Relaxed structures: C2/m Ni3Sn4(20-1) on P6/mmm NbAu2(11-20)

4 cells of Ni3Sn4(20-1) on 5 of NbAu2(11-20), with [010] along [1-100]; the film is strained by −0.3% and −0.7% in the plane and +0.5% along its normal. The learned potential PET-MAD placed the film on the substrate, for up to three pairs of terminations. DFT then relaxed up to 6 Å on each side of the interface, with the rest of the substrate held and the rest of the film rigid, and the same atoms of each slab alone.

The strained slab of C2/m Ni3Sn4(20-1) alone (36 Ni and 48 Sn atoms), relaxed in r2SCAN+rVV10:
84
Lattice="0 8.0547 0 -13.6675 0 0 0 0 25.6" pbc="T T F"
Sn -12.514 0.092 6.868
Sn -5.681 2.117 6.863
Sn -12.492 4.131 6.864
Sn -5.658 6.131 6.861
Sn -9.44 0.094 7.347
Ni -1.344 0.055 7.351
Sn -2.61 2.114 7.413
Ni -8.18 2.156 7.353
Ni -1.33 4.166 7.359
Ni -8.165 6.094 7.355
Ni -4.16 0.109 7.503
Ni -10.995 2.098 7.505
Ni -4.173 4.112 7.526
Ni -10.998 6.153 7.522
Sn -9.51 4.128 7.93
Sn -2.675 6.135 7.932
Ni -6.748 0.096 8.006
Ni -13.58 2.112 8.008
Ni -13.566 6.138 8.049
Ni -6.735 4.125 8.05
Sn -0.527 0.136 9.669
Sn -7.36 2.063 9.67
Sn -0.501 4.089 9.671
Sn -7.343 6.185 9.672
Sn -4.95 0.118 9.873
Sn -11.789 2.083 9.876
Sn -4.977 4.106 9.898
Sn -11.804 6.167 9.894
Sn -9.696 4.125 11.136
Sn -2.861 6.135 11.123
Sn -9.697 0.095 11.18
Sn -2.865 2.111 11.179
Ni -12.389 0.101 11.579
Ni -5.548 2.107 11.569
Ni -12.37 4.122 11.557
Ni -5.537 6.144 11.558
Ni -1.4 0.101 11.975
Ni -8.234 2.114 11.975
Ni -1.4 4.128 11.975
Ni -8.234 6.142 11.975
Ni -4.101 0.088 12.401
Ni -10.934 2.102 12.401
Ni -4.101 4.116 12.401
Ni -10.934 6.129 12.401
Sn -6.788 0.105 12.73
Sn -13.622 2.119 12.73
Sn -6.788 4.132 12.73
Sn -13.622 6.146 12.73
Sn -11.461 0.094 14.036
Sn -4.628 2.108 14.036
Sn -11.461 4.122 14.036
Sn -4.628 6.135 14.036
Sn -2.308 0.095 14.308
Sn -9.142 2.109 14.308
Sn -2.308 4.123 14.308
Sn -9.142 6.136 14.308
Sn -6.976 0.098 15.766
Sn -0.142 2.112 15.766
Sn -6.976 4.125 15.766
Sn -0.142 6.139 15.766
Ni -9.669 0.096 15.904
Ni -2.835 2.11 15.904
Ni -9.669 4.123 15.904
Ni -2.835 6.137 15.904
Ni -12.321 0.098 16.394
Ni -5.487 2.111 16.394
Ni -12.321 4.125 16.394
Ni -5.487 6.139 16.394
Ni -1.398 0.099 16.77
Ni -8.231 2.112 16.77
Ni -1.398 4.126 16.77
Ni -8.231 6.14 16.77
Sn -4.042 0.097 17.181
Sn -10.876 2.111 17.181
Sn -4.042 4.124 17.181
Sn -10.876 6.138 17.181
Sn -8.811 0.101 18.529
Sn -1.977 2.114 18.529
Sn -8.811 4.128 18.529
Sn -1.977 6.142 18.529
Sn -13.26 0.096 18.75
Sn -6.427 2.11 18.75
Sn -13.26 4.124 18.75
Sn -6.427 6.137 18.75

The interface (50 Au, 25 Nb, 36 Ni and 48 Sn atoms), relaxed in r2SCAN+rVV10:
159
Lattice="0 8.0547 0 -13.6675 0 0 0 0 38.4" pbc="T T F"
Au -12.296 2.588 7.438
Au -9.563 2.588 7.438
Au -6.829 2.588 7.438
Au -4.096 2.588 7.438
Au -1.362 2.588 7.438
Au -12.302 5.468 7.442
Au -9.568 5.468 7.442
Au -6.835 5.468 7.442
Au -4.101 5.468 7.442
Au -1.368 5.468 7.442
Nb -13.666 0.003 7.771
Nb -10.932 0.003 7.771
Nb -8.199 0.003 7.771
Nb -5.465 0.003 7.771
Nb -2.732 0.003 7.771
Nb -10.937 4.029 9.803
Nb -8.204 4.029 9.803
Nb -5.47 4.029 9.803
Nb -2.737 4.029 9.803
Nb -0.003 4.029 9.803
Au -12.301 1.359 9.911
Au -9.567 1.359 9.911
Au -6.834 1.359 9.911
Au -4.1 1.359 9.911
Au -1.367 1.359 9.911
Au -12.303 6.697 9.912
Au -9.569 6.697 9.912
Au -6.836 6.697 9.912
Au -4.102 6.697 9.912
Au -1.369 6.697 9.912
Nb -10.934 0 12.21
Nb -8.2 0 12.21
Nb -5.467 0 12.21
Nb -2.733 0 12.21
Nb 0 0 12.21
Au -12.301 2.685 12.21
Au -9.567 2.685 12.21
Au -6.834 2.685 12.21
Au -4.1 2.685 12.21
Au -1.367 2.685 12.21
Au -12.301 5.37 12.21
Au -9.567 5.37 12.21
Au -6.834 5.37 12.21
Au -4.1 5.37 12.21
Au -1.367 5.37 12.21
Au -12.288 1.339 14.541
Au -9.575 1.34 14.528
Au -6.841 1.335 14.505
Au -1.349 1.333 14.484
Nb -13.664 4.022 14.545
Nb -8.194 4.008 14.505
Nb -2.725 4.037 14.529
Au -12.286 6.712 14.532
Au -9.576 6.73 14.501
Au -6.841 6.673 14.517
Au -4.088 6.696 14.517
Au -1.338 6.669 14.529
Au -4.103 1.472 14.611
Nb -10.935 4.005 14.572
Nb -5.481 4.042 14.557
Nb -2.75 0.005 16.581
Nb -5.441 7.983 16.636
Nb -0.008 0.022 16.792
Au -1.397 2.611 16.83
Au -9.593 5.333 16.759
Nb -8.15 7.974 16.782
Au -9.556 2.638 16.871
Au -6.781 2.576 16.872
Au -12.274 2.674 16.889
Au -6.821 5.341 16.901
Au -12.292 5.419 16.875
Au -1.387 5.422 16.943
Nb -10.932 8.041 16.927
Au -4.107 5.35 17.024
Au -4.104 2.344 17.509
Sn -8.748 1.462 19.123
Sn -2.142 3.844 19.076
Sn -8.752 6.089 19.102
Sn -1.908 7.611 19.116
Sn -13.187 1.63 19.233
Sn -6.339 3.715 19.303
Sn -13.175 5.705 19.334
Sn -6.251 7.742 19.284
Sn -11.087 7.757 20.411
Sn -4.237 1.696 20.539
Sn -11.054 3.679 20.608
Sn -4.24 5.702 20.612
Ni -0.152 3.651 20.865
Ni -6.935 5.705 20.925
Ni -6.944 1.714 20.995
Ni -0.134 7.702 20.977
Ni -9.626 1.677 21.425
Ni -2.795 3.682 21.447
Ni -9.642 5.73 21.381
Ni -2.815 7.709 21.405
Ni -12.307 1.662 21.754
Ni -5.455 3.696 21.819
Ni -12.286 5.713 21.779
Ni -5.479 7.724 21.794
Sn -1.335 1.657 22.134
Sn -8.167 3.719 22.132
Sn -8.163 7.722 22.143
Sn -1.322 5.691 22.164
Sn -12.825 3.682 23.427
Sn -12.811 7.712 23.446
Sn -5.985 1.684 23.459
Sn -5.99 5.699 23.455
Sn -10.527 5.7 23.746
Sn -10.541 1.683 23.753
Sn -3.704 3.691 23.773
Sn -3.704 7.721 23.757
Sn -1.505 1.668 25.05
Sn -8.338 3.682 25.05
Sn -1.505 5.696 25.05
Sn -8.338 7.709 25.05
Ni -4.193 1.685 25.375
Ni -11.027 3.698 25.375
Ni -4.193 5.712 25.375
Ni -11.027 7.726 25.375
Ni -6.898 1.667 25.805
Ni -0.064 3.68 25.805
Ni -6.898 5.694 25.805
Ni -0.064 7.708 25.805
Ni -9.598 1.654 26.232
Ni -2.764 3.668 26.232
Ni -9.598 5.682 26.232
Ni -2.764 7.695 26.232
Sn -12.285 1.672 26.64
Sn -5.451 3.686 26.64
Sn -12.285 5.699 26.64
Sn -5.451 7.713 26.64
Sn -3.319 1.661 27.887
Sn -10.153 3.675 27.887
Sn -3.319 5.688 27.887
Sn -10.153 7.702 27.887
Sn -7.803 1.664 28.093
Sn -0.969 3.678 28.093
Sn -7.803 5.691 28.093
Sn -0.969 7.705 28.093
Ni -1.516 1.667 29.736
Ni -8.35 3.68 29.736
Ni -1.516 5.694 29.736
Ni -8.35 7.707 29.736
Sn -12.432 1.666 29.788
Sn -5.598 3.68 29.788
Sn -12.432 5.693 29.788
Sn -5.598 7.707 29.788
Ni -4.103 1.665 30.267
Ni -10.937 3.679 30.267
Ni -4.103 5.692 30.267
Ni -10.937 7.706 30.267
Ni -6.892 1.666 30.384
Ni -0.059 3.68 30.384
Ni -6.892 5.694 30.384
Ni -0.059 7.707 30.384
Sn -9.418 1.669 30.934
Sn -2.584 3.682 30.934
Sn -9.418 5.696 30.934
Sn -2.584 7.71 30.934

The strained slab of C2/m Ni3Sn4(20-1) alone (36 Ni and 48 Sn atoms), relaxed in r2SCAN+rVV10:
84
Lattice="0 8.0547 0 -13.6675 0 0 0 0 25.6" pbc="T T F"
Sn -8.758 1.621 6.796
Sn -1.925 3.64 6.796
Sn -8.758 5.665 6.796
Sn -1.924 7.673 6.796
Sn -13.145 1.63 6.996
Sn -6.316 3.644 6.997
Sn -13.147 5.656 6.997
Sn -6.309 7.67 6.995
Sn -4.263 1.629 8.377
Sn -11.097 3.642 8.377
Sn -4.263 5.656 8.377
Sn -11.096 7.67 8.377
Ni -6.908 1.629 8.765
Ni -0.075 3.643 8.767
Ni -6.909 5.656 8.766
Ni -0.074 7.67 8.765
Ni -9.668 1.629 9.198
Ni -2.834 3.642 9.198
Ni -9.668 5.655 9.198
Ni -2.834 7.669 9.198
Ni -12.295 1.629 9.666
Ni -5.461 3.642 9.665
Ni -12.295 5.656 9.665
Ni -5.462 7.67 9.666
Sn -1.311 1.628 9.768
Sn -8.145 3.642 9.769
Sn -1.311 5.657 9.769
Sn -8.144 7.67 9.768
Sn -6.001 1.629 11.276
Sn -12.835 3.643 11.276
Sn -6.001 5.656 11.276
Sn -12.835 7.67 11.276
Sn -10.521 1.633 11.567
Sn -3.687 3.647 11.567
Sn -10.521 5.66 11.567
Sn -3.687 7.674 11.567
Sn -1.505 1.622 12.864
Sn -8.339 3.635 12.864
Sn -1.505 5.649 12.864
Sn -8.339 7.663 12.864
Ni -4.194 1.638 13.188
Ni -11.028 3.652 13.188
Ni -4.194 5.665 13.188
Ni -11.028 7.679 13.188
Ni -6.898 1.62 13.619
Ni -0.065 3.634 13.619
Ni -6.898 5.647 13.619
Ni -0.065 7.661 13.619
Ni -9.599 1.608 14.045
Ni -2.765 3.622 14.045
Ni -9.599 5.635 14.045
Ni -2.765 7.649 14.045
Sn -12.286 1.625 14.453
Sn -5.452 3.639 14.453
Sn -12.286 5.653 14.453
Sn -5.452 7.666 14.453
Sn -3.32 1.615 15.7
Sn -10.153 3.628 15.7
Sn -3.32 5.642 15.7
Sn -10.153 7.655 15.7
Sn -7.804 1.617 15.907
Sn -0.97 3.631 15.907
Sn -7.804 5.645 15.907
Sn -0.97 7.658 15.907
Ni -1.517 1.62 17.549
Ni -8.351 3.634 17.549
Ni -1.517 5.647 17.549
Ni -8.351 7.661 17.549
Sn -12.432 1.619 17.602
Sn -5.599 3.633 17.602
Sn -12.432 5.647 17.602
Sn -5.599 7.66 17.602
Ni -4.104 1.618 18.08
Ni -10.937 3.632 18.08
Ni -4.104 5.646 18.08
Ni -10.937 7.659 18.08
Ni -6.893 1.62 18.198
Ni -0.059 3.633 18.198
Ni -6.893 5.647 18.198
Ni -0.059 7.661 18.198
Sn -9.419 1.622 18.748
Sn -2.585 3.636 18.748
Sn -9.419 5.649 18.748
Sn -2.585 7.663 18.748

The interface (50 Au, 25 Nb, 36 Ni and 48 Sn atoms), relaxed in r2SCAN+rVV10:
159
Lattice="0 8.0547 0 -13.6675 0 0 0 0 38.4" pbc="T T F"
Au -12.296 2.588 7.137
Au -9.563 2.588 7.137
Au -6.829 2.588 7.137
Au -4.096 2.588 7.137
Au -1.362 2.588 7.137
Au -12.302 5.468 7.14
Au -9.568 5.468 7.14
Au -6.835 5.468 7.14
Au -4.101 5.468 7.14
Au -1.368 5.468 7.14
Nb -13.666 0.003 7.47
Nb -10.932 0.003 7.47
Nb -8.199 0.003 7.47
Nb -5.465 0.003 7.47
Nb -2.732 0.003 7.47
Nb -10.937 4.029 9.501
Nb -8.204 4.029 9.501
Nb -5.47 4.029 9.501
Nb -2.737 4.029 9.501
Nb -0.003 4.029 9.501
Au -12.301 1.359 9.609
Au -9.567 1.359 9.609
Au -6.834 1.359 9.609
Au -4.1 1.359 9.609
Au -1.367 1.359 9.609
Au -12.303 6.697 9.611
Au -9.569 6.697 9.611
Au -6.836 6.697 9.611
Au -4.102 6.697 9.611
Au -1.369 6.697 9.611
Nb -10.934 0 11.908
Nb -8.2 0 11.908
Nb -5.467 0 11.908
Nb -2.733 0 11.908
Nb 0 0 11.908
Au -12.301 2.685 11.908
Au -9.567 2.685 11.908
Au -6.834 2.685 11.908
Au -4.1 2.685 11.908
Au -1.367 2.685 11.908
Au -12.301 5.37 11.908
Au -9.567 5.37 11.908
Au -6.834 5.37 11.908
Au -4.1 5.37 11.908
Au -1.367 5.37 11.908
Au -12.287 1.308 14.143
Au -6.842 1.347 14.213
Au -1.406 1.384 14.216
Nb -10.946 4.008 14.25
Nb -5.467 4.022 14.206
Nb -0.016 4.027 14.232
Au -12.286 6.67 14.221
Au -4.098 6.728 14.202
Au -1.373 6.689 14.24
Au -6.845 6.75 14.15
Au -9.555 1.34 14.264
Au -4.128 1.39 14.289
Nb -8.224 4.004 14.255
Nb -2.734 4.022 14.298
Au -9.56 6.657 14.298
Nb -0.036 0.069 16.252
Au -6.952 5.404 16.402
Nb -5.426 7.928 16.45
Nb -10.883 0.019 16.466
Nb -8.241 0.011 16.542
Au -12.265 2.569 16.474
Au -6.873 2.709 16.512
Au -4.11 5.343 16.531
Nb -2.77 8.011 16.541
Au -12.308 5.364 16.581
Au -1.376 2.545 16.735
Au -9.57 2.667 16.707
Au -1.384 5.411 16.706
Au -4.084 2.596 16.754
Au -9.624 5.478 16.816
Sn -13.3 3.644 18.617
Sn -5.942 1.483 18.677
Sn -5.843 5.505 18.708
Sn -12.842 7.309 18.666
Sn -10.242 1.408 19.267
Sn -3.422 7.498 19.392
Sn -3.426 3.407 19.48
Sn -10.252 5.447 19.494
Ni -12.945 1.454 20.115
Ni -6.097 3.471 20.231
Ni -6.092 7.511 20.2
Ni -12.928 5.428 20.291
Ni -8.775 7.505 20.337
Ni -1.942 1.436 20.372
Ni -8.812 3.414 20.373
Ni -1.907 5.396 20.365
Ni -11.39 3.392 20.773
Ni -11.369 7.48 20.817
Ni -4.564 1.448 20.914
Ni -4.472 5.479 20.85
Sn -7.429 1.446 21.217
Sn -7.455 5.468 21.174
Sn -0.591 7.47 21.209
Sn -0.562 3.398 21.303
Sn -11.932 1.395 22.488
Sn -5.095 3.473 22.537
Sn -11.916 5.464 22.55
Sn -5.097 7.458 22.52
Sn -2.827 1.429 22.79
Sn -9.674 3.431 22.774
Sn -2.794 5.457 22.788
Sn -9.632 7.478 22.761
Sn -7.441 1.42 24.13
Sn -0.607 3.434 24.13
Sn -7.441 5.447 24.13
Sn -0.607 7.461 24.13
Ni -10.13 1.436 24.454
Ni -3.296 3.45 24.454
Ni -10.13 5.464 24.454
Ni -3.296 7.477 24.454
Ni -12.834 1.418 24.884
Ni -6 3.432 24.884
Ni -12.834 5.446 24.884
Ni -6 7.459 24.884
Ni -1.867 1.406 25.311
Ni -8.701 3.42 25.311
Ni -1.867 5.433 25.311
Ni -8.701 7.447 25.311
Sn -4.555 1.423 25.639
Sn -11.389 3.437 25.639
Sn -4.555 5.45 25.639
Sn -11.389 7.464 25.639
Sn -9.22 1.412 26.961
Sn -2.386 3.426 26.961
Sn -9.22 5.439 26.961
Sn -2.386 7.453 26.961
Sn -0.064 1.413 27.208
Sn -6.898 3.427 27.208
Sn -0.064 5.441 27.208
Sn -6.898 7.454 27.208
Sn -4.684 1.416 28.654
Sn -11.517 3.429 28.654
Sn -4.684 5.443 28.654
Sn -11.517 7.457 28.654
Ni -7.444 1.415 28.795
Ni -0.61 3.429 28.795
Ni -7.444 5.442 28.795
Ni -0.61 7.456 28.795
Ni -10.083 1.414 29.34
Ni -3.249 3.428 29.34
Ni -10.083 5.441 29.34
Ni -3.249 7.455 29.34
Ni -12.807 1.416 29.619
Ni -5.974 3.43 29.619
Ni -12.807 5.443 29.619
Ni -5.974 7.457 29.619
Sn -1.753 1.416 30.063
Sn -8.587 3.43 30.063
Sn -1.753 5.444 30.063
Sn -8.587 7.457 30.063
Sn -6.269 1.419 31.275
Sn -13.103 3.433 31.275
Sn -6.269 5.446 31.275
Sn -13.103 7.46 31.275

The strained slab of C2/m Ni3Sn4(20-1) alone (36 Ni and 48 Sn atoms), relaxed in r2SCAN+rVV10:
84
Lattice="0 8.0547 0 -13.6675 0 0 0 0 25.92" pbc="T T F"
Sn -5.932 1.383 6.551
Sn -12.771 3.396 6.551
Sn -5.932 5.41 6.55
Sn -12.766 7.424 6.551
Sn -10.307 1.383 7.781
Sn -3.473 3.397 7.781
Sn -10.307 5.41 7.782
Sn -3.473 7.424 7.781
Ni -12.905 1.383 8.197
Ni -6.071 3.397 8.198
Ni -12.905 5.41 8.197
Ni -6.071 7.424 8.197
Ni -1.954 1.383 8.477
Ni -8.788 3.396 8.477
Ni -1.955 5.41 8.477
Ni -8.789 7.424 8.477
Ni -4.582 1.383 9.009
Ni -11.416 3.396 9.008
Ni -4.582 5.41 9.009
Ni -11.416 7.424 9.009
Sn -7.343 1.383 9.199
Sn -0.509 3.397 9.201
Sn -7.343 5.41 9.199
Sn -0.509 7.424 9.2
Sn -11.974 1.383 10.619
Sn -5.14 3.397 10.619
Sn -11.974 5.41 10.619
Sn -5.14 7.424 10.618
Sn -2.823 1.387 10.867
Sn -9.657 3.401 10.867
Sn -2.823 5.414 10.868
Sn -9.657 7.428 10.868
Sn -7.486 1.377 12.204
Sn -0.653 3.391 12.204
Sn -7.486 5.405 12.204
Sn -0.653 7.418 12.204
Ni -10.175 1.393 12.528
Ni -3.341 3.407 12.528
Ni -10.175 5.421 12.528
Ni -3.341 7.434 12.528
Ni -12.879 1.375 12.958
Ni -6.046 3.389 12.958
Ni -12.879 5.403 12.958
Ni -6.046 7.417 12.958
Ni -1.912 1.363 13.384
Ni -8.746 3.377 13.384
Ni -1.912 5.391 13.384
Ni -8.746 7.404 13.384
Sn -4.6 1.38 13.713
Sn -11.434 3.394 13.713
Sn -4.6 5.407 13.713
Sn -11.434 7.421 13.713
Sn -9.265 1.369 15.035
Sn -2.431 3.383 15.035
Sn -9.265 5.397 15.035
Sn -2.431 7.41 15.035
Sn -0.109 1.37 15.282
Sn -6.943 3.384 15.282
Sn -0.109 5.398 15.282
Sn -6.943 7.411 15.282
Sn -4.729 1.373 16.728
Sn -11.562 3.386 16.728
Sn -4.729 5.4 16.728
Sn -11.562 7.414 16.728
Ni -7.489 1.372 16.869
Ni -0.655 3.386 16.869
Ni -7.489 5.399 16.869
Ni -0.655 7.413 16.869
Ni -10.128 1.371 17.414
Ni -3.294 3.385 17.414
Ni -10.128 5.399 17.414
Ni -3.294 7.412 17.414
Ni -12.853 1.373 17.693
Ni -6.019 3.387 17.693
Ni -12.853 5.401 17.693
Ni -6.019 7.414 17.693
Sn -1.798 1.374 18.137
Sn -8.632 3.387 18.137
Sn -1.798 5.401 18.137
Sn -8.632 7.415 18.137
Sn -6.314 1.376 19.349
Sn -13.148 3.39 19.349
Sn -6.314 5.403 19.349
Sn -13.148 7.417 19.349
